Relaxed structures from a DFT study of interstitial H near the interface of pseudomorphic Si on Si0.75Ge0.25(001)

They can include metastable forms and reference structures, such as a clean host or a free molecule. Learned potentials proposed many of the starting structures, and made any amorphous part.

A periodic cell (Ge30HSi210, charge -1), relaxed in r2SCAN:
241
Lattice="12.287 0 0 0 12.287 0 0 0 32.6992" pbc="T T T"
Si 7.99 0.602 0.693
Si 11.672 1.868 0.696
Si 3.066 3.058 0.718
Si 6.742 4.324 0.697
Ge 10.437 5.525 0.715
Si 1.846 6.741 0.71
Si 5.522 7.996 0.712
Ge 9.208 9.221 0.715
Ge 0.637 10.4 0.693
Si 4.309 11.668 0.721
Ge 0.019 0.021 2.079
Si 3.693 1.222 2.078
Ge 7.38 2.462 2.08
Si 11.067 3.666 2.095
Si 2.43 4.894 2.059
Si 6.163 6.164 2.054
Si 9.844 7.38 2.11
Si 1.242 8.552 2.101
Si 4.904 9.825 2.086
Si 8.552 11.078 2.085
Si 5.521 1.81 3.446
Si 0.602 4.312 3.44
Ge 4.292 5.538 3.43
Si 7.992 6.776 3.418
Si 1.879 0.616 3.456
Si 9.25 3.061 3.463
Si 11.689 7.966 3.463
Si 3.068 9.208 3.45
Si 6.734 10.448 3.454
Ge 10.41 11.672 3.477
Si 6.142 0.001 4.824
Ge 1.225 2.467 4.843
Ge 8.608 4.93 4.825
Si 0.01 6.132 4.835
Si 3.653 7.38 4.825
Si 7.364 8.591 4.771
Si 11.073 9.797 4.808
Si 2.485 11.064 4.793
Si 9.817 1.25 4.862
Ge 4.921 3.649 4.859
Si 7.981 0.626 6.186
Si 11.645 1.842 6.232
Si 6.78 4.281 6.233
Si 10.482 5.511 6.215
Si 1.844 6.738 6.2
Ge 5.539 7.947 6.186
Ge 9.22 9.159 6.177
Ge 0.624 10.46 6.192
Si 4.293 11.691 6.165
Si 3.065 3.065 6.258
Si 3.635 1.188 7.548
Si 7.443 2.457 7.55
Si 1.225 8.577 7.545
Si 12.272 0.024 7.601
Si 11.073 3.684 7.597
Si 2.466 4.915 7.587
Si 6.144 6.093 7.59
Si 9.817 7.308 7.578
Ge 4.938 9.867 7.57
Ge 8.602 11.061 7.583
H 4.984 3.447 7.762
Si 5.428 2.166 8.71
Si 1.83 0.619 8.943
Si 0.629 4.31 8.948
Si 4.31 5.489 8.947
Si 7.979 6.715 8.926
Si 9.238 3.051 8.951
Ge 11.665 7.988 8.951
Ge 3.033 9.241 8.954
Si 6.754 10.495 8.983
Si 10.459 11.68 8.97
Ge 6.131 0.18 10.202
Si 9.819 1.216 10.319
Si 1.27 2.476 10.298
Si 8.563 4.885 10.292
Si 0.028 6.132 10.326
Ge 3.693 7.344 10.336
Ge 7.375 8.596 10.307
Si 11.053 9.853 10.348
Si 2.406 11.093 10.326
Si 4.901 3.719 10.388
Si 7.987 0.624 11.685
Ge 11.701 1.81 11.672
Si 3.066 3.081 11.715
Si 6.759 4.3 11.71
Ge 10.414 5.559 11.662
Si 1.831 6.741 11.72
Si 5.545 7.955 11.72
Si 9.216 9.249 11.705
Si 0.614 10.437 11.699
Ge 4.302 11.709 11.653
Si 7.398 2.463 13.043
Si 1.249 8.602 13.046
Si 3.647 1.236 13.064
Ge 11.057 3.691 13.093
Si 2.461 4.915 13.076
Si 6.155 6.133 13.081
Si 9.786 7.409 13.056
Ge 4.923 9.821 13.084
Si 8.603 11.087 13.059
Si 0.011 12.246 13.084
Si 1.848 0.574 14.427
Ge 5.527 1.848 14.428
Si 9.178 3.098 14.446
Si 0.645 4.302 14.435
Si 4.303 5.532 14.434
Si 7.98 6.773 14.44
Ge 11.659 8.021 14.419
Si 6.792 10.459 14.45
Si 10.444 11.663 14.421
Si 3.053 9.195 14.453
Ge 9.812 1.232 15.809
Ge 1.241 2.44 15.813
Si 4.917 3.715 15.816
Si 8.591 4.935 15.803
Ge 0.012 6.131 15.831
Si 3.691 7.366 15.802
Si 7.381 8.612 15.802
Si 11.046 9.865 15.821
Si 2.454 11.041 15.801
Si 6.142 12.267 15.817
Si 7.953 0.603 17.19
Si 11.666 1.845 17.202
Si 3.104 3.082 17.185
Si 6.758 4.316 17.164
Si 10.417 5.519 17.185
Si 1.879 6.765 17.193
Si 5.534 7.995 17.152
Si 9.213 9.22 17.168
Si 0.612 10.453 17.165
Si 4.293 11.663 17.158
Si 3.695 1.224 18.52
Si 7.365 2.465 18.521
Si 11.049 3.688 18.539
Si 2.467 4.915 18.537
Si 6.144 6.155 18.518
Si 9.827 7.376 18.523
Si 1.233 8.61 18.523
Si 4.913 9.828 18.517
Si 8.594 11.053 18.532
Si 0 12.285 18.533
Si 1.848 0.618 19.874
Si 5.53 1.844 19.879
Si 9.207 3.069 19.882
Si 0.614 4.304 19.879
Si 4.308 5.534 19.882
Si 7.984 6.764 19.876
Si 11.675 7.987 19.872
Si 3.073 9.221 19.877
Si 6.752 10.44 19.879
Si 10.441 11.669 19.879
Si 6.145 0 21.229
Si 9.826 1.226 21.231
Si 1.229 2.459 21.228
Si 4.916 3.688 21.231
Si 8.597 4.917 21.228
Si 0.001 6.147 21.229
Si 3.686 7.376 21.23
Si 7.368 8.601 21.234
Si 11.057 9.827 21.229
Si 2.461 11.063 21.229
Si 7.986 0.61 22.583
Si 11.672 1.843 22.579
Si 3.071 3.075 22.58
Si 6.758 4.3 22.583
Si 10.443 5.53 22.578
Si 1.843 6.761 22.581
Si 5.527 7.987 22.585
Si 9.214 9.214 22.582
Si 0.614 10.446 22.578
Si 4.301 11.676 22.582
Si 12.286 0.001 23.932
Si 3.685 1.232 23.932
Si 7.373 2.455 23.933
Si 11.058 3.687 23.931
Si 2.456 4.917 23.932
Si 6.142 6.143 23.934
Si 9.829 7.37 23.933
Si 1.228 8.604 23.933
Si 4.915 9.832 23.933
Si 8.601 11.056 23.936
Si 1.842 0.617 25.283
Si 5.529 1.843 25.284
Si 9.215 3.069 25.284
Si 0.613 4.303 25.284
Si 4.299 5.529 25.284
Si 7.987 6.755 25.285
Si 11.672 7.987 25.285
Si 3.071 9.218 25.283
Si 6.757 10.443 25.286
Si 10.444 11.673 25.287
Si 6.141 -0.001 26.636
Si 9.83 1.229 26.64
Si 1.228 2.461 26.637
Si 4.914 3.685 26.635
Si 8.598 4.91 26.637
Si 12.285 6.144 26.638
Si 3.684 7.373 26.632
Si 7.374 8.598 26.636
Si 11.059 9.83 26.638
Si 2.457 11.062 26.635
Si 7.983 0.613 27.989
Si 11.674 1.846 27.991
Si 3.074 3.073 27.988
Si 6.754 4.296 27.989
Si 10.441 5.524 27.988
Si 1.844 6.76 27.986
Si 5.529 7.983 27.982
Si 9.215 9.216 27.989
Si 0.617 10.445 27.986
Si 4.299 11.674 27.989
Si 0.006 0.001 29.338
Si 3.687 1.231 29.344
Si 7.366 2.453 29.344
Si 11.057 3.686 29.348
Si 2.459 4.917 29.338
Si 6.134 6.139 29.337
Si 9.823 7.367 29.335
Si 1.232 8.603 29.338
Si 4.918 9.825 29.332
Si 8.6 11.06 29.342
Si 1.846 0.613 30.696
Si 5.525 1.842 30.705
Si 9.209 3.066 30.695
Si 0.621 4.302 30.692
Si 4.296 5.529 30.7
Si 7.974 6.757 30.684
Si 11.671 7.98 30.678
Si 3.083 9.208 30.689
Si 6.753 10.444 30.69
Si 10.449 11.68 30.685
Si 1.232 2.458 32.047
Si 8.571 4.911 32.03
Si 0.018 6.151 32.036
Si 7.344 8.593 32.035
Si 11.057 9.825 32.011
Si 2.498 11.058 32.032
Si 9.834 1.227 32.051
Si 4.902 3.686 32.059
Si 3.684 7.371 32.059
Si 6.143 12.282 32.053

A periodic cell (Ge30HSi210, charge -1), relaxed in r2SCAN:
241
Lattice="12.287 0 0 0 12.287 0 0 0 32.6992" pbc="T T T"
Si 7.988 0.611 0.69
Si 11.673 1.872 0.693
Si 3.065 3.064 0.718
Si 6.742 4.33 0.697
Ge 10.438 5.529 0.718
Si 1.844 6.749 0.714
Si 5.52 8.004 0.712
Ge 9.202 9.226 0.715
Ge 0.631 10.405 0.693
Si 4.307 11.676 0.72
Ge 0.009 0.024 2.079
Si 3.691 1.229 2.078
Ge 7.377 2.468 2.081
Si 11.075 3.668 2.095
Si 2.427 4.9 2.059
Si 6.162 6.171 2.053
Si 9.835 7.383 2.11
Si 1.241 8.562 2.105
Si 4.901 9.833 2.086
Si 8.551 11.088 2.081
Si 1.873 0.614 3.449
Si 0.607 4.313 3.447
Ge 4.287 5.551 3.425
Si 7.987 6.774 3.425
Si 6.734 10.461 3.447
Si 5.516 1.823 3.451
Si 9.255 3.061 3.456
Si 11.68 7.973 3.455
Si 3.068 9.222 3.458
Ge 10.401 11.678 3.485
Si 6.138 0.011 4.823
Ge 1.228 2.452 4.843
Ge 8.612 4.915 4.824
Si 12.285 6.141 4.824
Si 3.648 7.39 4.826
Si 7.367 8.607 4.76
Si 11.076 9.803 4.808
Si 2.487 11.081 4.804
Si 9.806 1.259 4.872
Ge 4.91 3.67 4.859
Si 7.957 0.654 6.198
Si 11.64 1.849 6.233
Si 6.77 4.303 6.23
Si 10.477 5.518 6.214
Si 1.818 6.768 6.186
Ge 5.538 7.988 6.171
Ge 9.221 9.168 6.173
Ge 0.625 10.471 6.196
Si 4.293 11.731 6.181
Si 3.053 3.091 6.259
Si 12.282 0.037 7.602
Si 3.682 1.248 7.585
Si 7.357 2.47 7.585
Si 11.046 3.685 7.597
Si 2.378 4.931 7.55
Si 6.191 6.151 7.551
Si 9.827 7.32 7.58
Si 1.234 8.596 7.551
Ge 4.915 9.885 7.571
Ge 8.611 11.079 7.576
H 4.809 3.906 7.765
Si 4.396 5.196 8.716
Si 1.849 0.629 8.941
Si 5.519 1.877 8.939
Si 9.201 3.054 8.944
Si 7.995 6.726 8.928
Si 0.593 4.314 8.954
Ge 11.676 7.991 8.95
Ge 3.053 9.183 8.981
Si 6.773 10.439 8.956
Si 10.469 11.684 8.972
Ge 3.742 7.18 10.237
Ge 6.174 0.02 10.305
Si 9.82 1.224 10.309
Si 1.268 2.479 10.295
Si 8.56 4.888 10.294
Si 0.032 6.14 10.337
Ge 7.373 8.576 10.329
Si 11.055 9.851 10.349
Si 2.407 11.072 10.304
Si 4.926 3.638 10.39
Si 8.02 0.628 11.715
Ge 11.701 1.814 11.671
Si 3.065 3.078 11.715
Si 6.757 4.298 11.711
Ge 10.414 5.563 11.662
Si 1.867 6.742 11.691
Si 5.506 7.925 11.692
Si 9.219 9.245 11.708
Si 0.618 10.433 11.695
Ge 4.264 11.677 11.688
Si 1.258 8.587 13.029
Si 3.641 1.238 13.071
Si 7.399 2.471 13.054
Ge 11.058 3.694 13.092
Si 2.462 4.921 13.068
Si 6.149 6.134 13.077
Si 9.786 7.406 13.062
Ge 4.926 9.785 13.086
Si 8.61 11.073 13.075
Si 0.012 12.243 13.078
Si 1.843 0.57 14.431
Ge 5.526 1.844 14.432
Si 0.651 4.301 14.43
Si 4.302 5.527 14.432
Si 7.976 6.768 14.437
Ge 11.666 8.019 14.412
Si 10.452 11.661 14.427
Si 9.185 3.096 14.452
Si 3.049 9.186 14.452
Si 6.788 10.451 14.452
Ge 9.815 1.23 15.813
Ge 1.24 2.439 15.813
Si 4.916 3.713 15.817
Si 8.591 4.934 15.805
Ge 0.015 6.13 15.826
Si 3.69 7.361 15.802
Si 7.38 8.606 15.803
Si 11.049 9.858 15.821
Si 2.453 11.034 15.8
Si 6.142 12.262 15.819
Si 7.953 0.6 17.191
Si 11.668 1.844 17.205
Si 3.103 3.08 17.186
Si 6.758 4.313 17.165
Si 10.42 5.518 17.183
Si 1.878 6.762 17.193
Si 5.532 7.992 17.152
Si 9.214 9.216 17.167
Si 0.612 10.449 17.167
Si 4.292 11.66 17.158
Si 3.695 1.222 18.52
Si 7.365 2.463 18.522
Si 11.05 3.688 18.539
Si 2.466 4.913 18.538
Si 6.143 6.153 18.519
Si 9.828 7.374 18.523
Si 1.233 8.607 18.524
Si 4.912 9.825 18.518
Si 8.594 11.05 18.532
Si 0.001 12.283 18.534
Si 1.848 0.617 19.876
Si 5.529 1.842 19.879
Si 9.207 3.069 19.883
Si 0.614 4.304 19.88
Si 4.308 5.533 19.882
Si 7.984 6.763 19.876
Si 11.675 7.986 19.873
Si 3.072 9.22 19.878
Si 6.751 10.439 19.879
Si 10.44 11.668 19.879
Si 6.144 -0.001 21.23
Si 9.826 1.225 21.231
Si 1.228 2.459 21.228
Si 4.916 3.687 21.231
Si 8.597 4.917 21.228
Si 0 6.147 21.23
Si 3.686 7.376 21.231
Si 7.368 8.6 21.233
Si 11.057 9.827 21.229
Si 2.46 11.062 21.23
Si 7.986 0.611 22.583
Si 11.671 1.844 22.579
Si 3.07 3.076 22.581
Si 6.757 4.3 22.583
Si 10.442 5.53 22.579
Si 1.842 6.762 22.582
Si 5.527 7.987 22.585
Si 9.214 9.214 22.582
Si 0.614 10.446 22.579
Si 4.301 11.676 22.583
Si 12.285 0.002 23.933
Si 3.684 1.232 23.933
Si 7.372 2.456 23.933
Si 11.057 3.687 23.932
Si 2.455 4.918 23.933
Si 6.141 6.144 23.935
Si 9.828 7.371 23.933
Si 1.227 8.605 23.933
Si 4.914 9.832 23.934
Si 8.601 11.057 23.936
Si 1.841 0.619 25.284
Si 5.528 1.844 25.284
Si 9.214 3.071 25.284
Si 0.612 4.304 25.284
Si 4.298 5.53 25.284
Si 7.986 6.757 25.285
Si 11.671 7.989 25.285
Si 3.07 9.22 25.284
Si 6.757 10.444 25.286
Si 10.443 11.675 25.287
Si 6.141 0.001 26.636
Si 9.829 1.231 26.641
Si 1.227 2.462 26.637
Si 4.913 3.687 26.635
Si 8.597 4.912 26.637
Si 12.284 6.146 26.638
Si 3.684 7.375 26.633
Si 7.372 8.6 26.636
Si 11.058 9.832 26.638
Si 2.456 11.064 26.635
Si 7.982 0.616 27.988
Si 11.673 1.849 27.991
Si 3.072 3.076 27.988
Si 6.753 4.299 27.989
Si 10.44 5.527 27.987
Si 1.843 6.763 27.986
Si 5.528 7.985 27.983
Si 9.213 9.219 27.989
Si 0.616 10.448 27.986
Si 4.297 11.676 27.989
Si 0.004 0.004 29.338
Si 3.686 1.234 29.343
Si 7.365 2.456 29.344
Si 11.057 3.69 29.348
Si 2.458 4.921 29.339
Si 6.134 6.143 29.338
Si 9.822 7.37 29.335
Si 1.231 8.606 29.339
Si 4.915 9.828 29.332
Si 8.599 11.063 29.341
Si 1.845 0.617 30.694
Si 5.524 1.847 30.704
Si 9.208 3.072 30.693
Si 0.621 4.307 30.693
Si 4.295 5.534 30.701
Si 7.974 6.761 30.685
Si 11.668 7.983 30.677
Si 3.081 9.213 30.69
Si 6.751 10.449 30.688
Si 10.447 11.683 30.686
Si 9.833 1.233 32.05
Si 1.233 2.462 32.046
Si 8.572 4.915 32.031
Si 0.017 6.157 32.038
Si 7.34 8.599 32.033
Si 11.053 9.827 32.011
Si 2.494 11.064 32.033
Si 6.142 -0.001 32.052
Si 4.902 3.691 32.059
Si 3.682 7.375 32.061

A periodic cell (Ge30HSi210, charge -1), relaxed in r2SCAN:
241
Lattice="12.287 0 0 0 12.287 0 0 0 32.6992" pbc="T T T"
Si 7.989 0.601 0.692
Si 11.676 1.868 0.691
Si 3.066 3.059 0.716
Si 6.742 4.325 0.696
Ge 10.44 5.526 0.72
Si 1.844 6.746 0.711
Si 5.52 7.995 0.711
Ge 9.206 9.222 0.716
Ge 0.636 10.401 0.696
Si 4.309 11.663 0.717
Ge 0.017 0.025 2.08
Si 3.693 1.218 2.07
Ge 7.377 2.462 2.079
Si 11.077 3.662 2.094
Si 2.43 4.898 2.056
Si 6.161 6.163 2.054
Si 9.837 7.38 2.113
Si 1.247 8.558 2.107
Si 4.903 9.823 2.087
Si 8.546 11.076 2.087
Si 5.516 1.801 3.442
Si 0.609 4.315 3.445
Ge 4.28 5.561 3.427
Si 7.981 6.787 3.423
Si 1.884 0.611 3.454
Si 9.256 3.054 3.454
Si 11.686 7.969 3.457
Si 3.075 9.204 3.462
Si 6.734 10.43 3.457
Ge 10.405 11.676 3.476
Ge 1.226 2.457 4.845
Ge 4.908 3.657 4.827
Ge 8.618 4.926 4.804
Si 0.002 6.137 4.832
Si 3.688 7.398 4.848
Si 7.32 8.576 4.796
Si 11.073 9.801 4.801
Si 2.495 11.07 4.801
Si 6.145 12.279 4.814
Si 9.809 1.25 4.866
Si 7.964 0.627 6.19
Si 11.641 1.842 6.232
Si 6.785 4.244 6.17
Si 10.474 5.515 6.218
Si 1.846 6.753 6.176
Ge 9.213 9.159 6.151
Ge 0.626 10.461 6.187
Si 4.306 11.707 6.174
Si 3.063 3.081 6.251
Ge 5.582 7.802 6.278
Si 1.236 8.58 7.54
Ge 4.95 9.83 7.519
Si 12.285 0.028 7.596
Si 3.69 1.23 7.572
Si 7.367 2.448 7.56
Si 11.049 3.678 7.595
Si 2.424 4.93 7.574
Si 9.836 7.337 7.568
Ge 8.62 11.061 7.564
Si 6.241 5.806 7.815
H 6.678 4.544 8.79
Si 1.846 0.642 8.934
Si 5.52 1.886 8.918
Si 9.195 3.063 8.934
Si 0.604 4.304 8.946
Ge 11.681 7.992 8.946
Ge 3.052 9.248 8.933
Si 6.761 10.461 8.935
Si 4.228 5.495 8.969
Si 8.039 6.765 8.952
Si 10.468 11.683 8.966
Ge 6.165 0.038 10.299
Si 9.816 1.23 10.296
Si 1.258 2.478 10.299
Si 4.895 3.684 10.32
Si 8.552 4.898 10.278
Si 0.021 6.131 10.327
Ge 3.672 7.358 10.347
Ge 7.389 8.617 10.317
Si 11.056 9.854 10.344
Si 2.4 11.094 10.305
Si 8.017 0.64 11.706
Ge 11.69 1.815 11.67
Si 3.069 3.072 11.694
Si 6.74 4.304 11.671
Ge 10.407 5.546 11.661
Si 1.819 6.741 11.725
Si 5.55 7.947 11.71
Si 9.226 9.256 11.714
Si 0.614 10.441 11.693
Ge 4.26 11.691 11.685
Si 7.386 2.487 13.038
Si 1.243 8.606 13.046
Si 3.636 1.247 13.071
Ge 11.064 3.696 13.097
Si 2.466 4.908 13.066
Si 6.15 6.121 13.073
Si 9.79 7.402 13.053
Ge 4.923 9.802 13.091
Si 8.608 11.084 13.071
Si 0.007 12.249 13.078
Si 1.84 0.575 14.431
Ge 5.525 1.848 14.428
Si 9.178 3.104 14.44
Si 0.654 4.298 14.434
Si 4.3 5.531 14.431
Si 7.978 6.769 14.43
Ge 11.654 8.024 14.42
Si 10.447 11.67 14.427
Si 3.047 9.192 14.456
Si 6.79 10.457 14.453
Ge 9.808 1.238 15.808
Ge 1.242 2.441 15.818
Si 4.916 3.716 15.815
Si 8.59 4.937 15.801
Ge 0.015 6.131 15.825
Si 3.688 7.364 15.802
Si 7.379 8.606 15.797
Si 11.043 9.866 15.823
Si 2.451 11.041 15.802
Si 6.139 12.268 15.817
Si 7.951 0.603 17.189
Si 11.664 1.848 17.203
Si 3.105 3.082 17.187
Si 6.758 4.316 17.163
Si 10.419 5.519 17.181
Si 1.877 6.765 17.193
Si 5.532 7.993 17.15
Si 9.21 9.219 17.166
Si 0.609 10.453 17.167
Si 4.29 11.663 17.158
Si 12.285 0 18.533
Si 3.695 1.225 18.522
Si 7.363 2.466 18.52
Si 11.048 3.691 18.539
Si 2.466 4.915 18.538
Si 6.143 6.155 18.517
Si 9.827 7.376 18.521
Si 1.231 8.61 18.523
Si 4.911 9.827 18.516
Si 8.591 11.053 18.53
Si 1.846 0.619 19.875
Si 5.53 1.844 19.88
Si 9.205 3.07 19.881
Si 0.613 4.306 19.879
Si 4.307 5.535 19.882
Si 7.983 6.764 19.875
Si 11.673 7.987 19.872
Si 3.071 9.221 19.876
Si 6.749 10.44 19.878
Si 10.439 11.669 19.878
Si 6.144 0 21.23
Si 9.825 1.226 21.23
Si 1.228 2.46 21.228
Si 4.915 3.688 21.231
Si 8.596 4.918 21.227
Si 0 6.148 21.23
Si 3.685 7.377 21.23
Si 7.367 8.601 21.232
Si 11.056 9.828 21.228
Si 2.459 11.064 21.229
Si 7.986 0.611 22.583
Si 11.671 1.843 22.578
Si 3.07 3.076 22.58
Si 6.757 4.301 22.583
Si 10.442 5.53 22.578
Si 1.842 6.762 22.581
Si 5.526 7.988 22.584
Si 9.213 9.214 22.581
Si 0.613 10.446 22.578
Si 4.3 11.677 22.582
Si 12.285 0.001 23.932
Si 3.684 1.232 23.932
Si 7.372 2.456 23.933
Si 11.056 3.687 23.931
Si 2.455 4.918 23.932
Si 6.141 6.144 23.934
Si 9.828 7.371 23.932
Si 1.227 8.604 23.932
Si 4.914 9.832 23.933
Si 8.601 11.057 23.936
Si 1.841 0.618 25.283
Si 5.528 1.843 25.283
Si 9.215 3.07 25.284
Si 0.612 4.303 25.283
Si 4.298 5.529 25.284
Si 7.986 6.755 25.285
Si 11.671 7.987 25.284
Si 3.071 9.219 25.283
Si 6.757 10.443 25.285
Si 10.444 11.674 25.287
Si 6.141 -0.001 26.636
Si 9.829 1.23 26.64
Si 1.228 2.461 26.636
Si 4.914 3.685 26.635
Si 8.598 4.911 26.637
Si 12.284 6.144 26.637
Si 3.684 7.374 26.632
Si 7.373 8.599 26.635
Si 11.058 9.83 26.637
Si 2.457 11.062 26.634
Si 7.982 0.614 27.988
Si 11.674 1.847 27.991
Si 3.073 3.073 27.987
Si 6.754 4.296 27.989
Si 10.44 5.525 27.988
Si 1.843 6.76 27.985
Si 5.529 7.982 27.982
Si 9.214 9.216 27.989
Si 0.616 10.445 27.986
Si 4.298 11.673 27.988
Si 0.005 0.001 29.337
Si 3.687 1.231 29.342
Si 7.366 2.453 29.344
Si 11.058 3.687 29.348
Si 2.459 4.918 29.337
Si 6.135 6.139 29.338
Si 9.823 7.368 29.336
Si 1.231 8.602 29.337
Si 4.917 9.825 29.331
Si 8.599 11.06 29.341
Si 1.847 0.612 30.693
Si 5.525 1.842 30.704
Si 9.209 3.067 30.694
Si 0.622 4.304 30.692
Si 4.295 5.529 30.699
Si 7.975 6.757 30.686
Si 11.67 7.982 30.678
Si 3.081 9.207 30.688
Si 6.753 10.443 30.688
Si 10.448 11.68 30.686
Si 1.235 2.459 32.044
Si 8.574 4.91 32.032
Si 0.017 6.154 32.037
Si 7.342 8.593 32.035
Si 11.055 9.826 32.013
Si 2.495 11.057 32.031
Si 9.833 1.228 32.051
Si 4.903 3.686 32.057
Si 3.683 7.37 32.059
Si 6.143 12.281 32.052
